Relaxed structures: NiSn with In on 5 of 10 Sn sites

The cell and atoms relaxed within their starting symmetry. The learned potential PET-MAD chose the sites of any additives.

The crystal (In5Ni10Sn5), relaxed in r2SCAN:
20
Lattice="6.4175 -0.0018 -0.0194 -0.002 6.8599 0.0037 -0.2823 -3.4257 7.7864" pbc="T T T"
Ni 3.234 3.412 0.02
Sn 2.21 1.136 0.744
Sn 5.444 2.301 0.729
Ni 4.428 0.053 1.524
Ni 1.234 3.365 1.573
In 0.233 5.687 2.336
In 3.434 4.606 2.362
Ni 2.438 0.083 3.098
Ni 5.645 3.359 3.083
Sn 4.665 1.109 3.876
Sn 1.446 2.322 3.925
Ni 0.461 0.056 4.648
Ni 3.683 3.361 4.676
In 5.903 -2.271 5.397
In 2.679 -1.146 5.42
Ni 4.904 0.029 6.212
Ni 1.72 3.414 6.247
In 0.724 1.137 7.036
Sn 3.929 2.282 7.028
Ni 6.13 -3.402 7.761
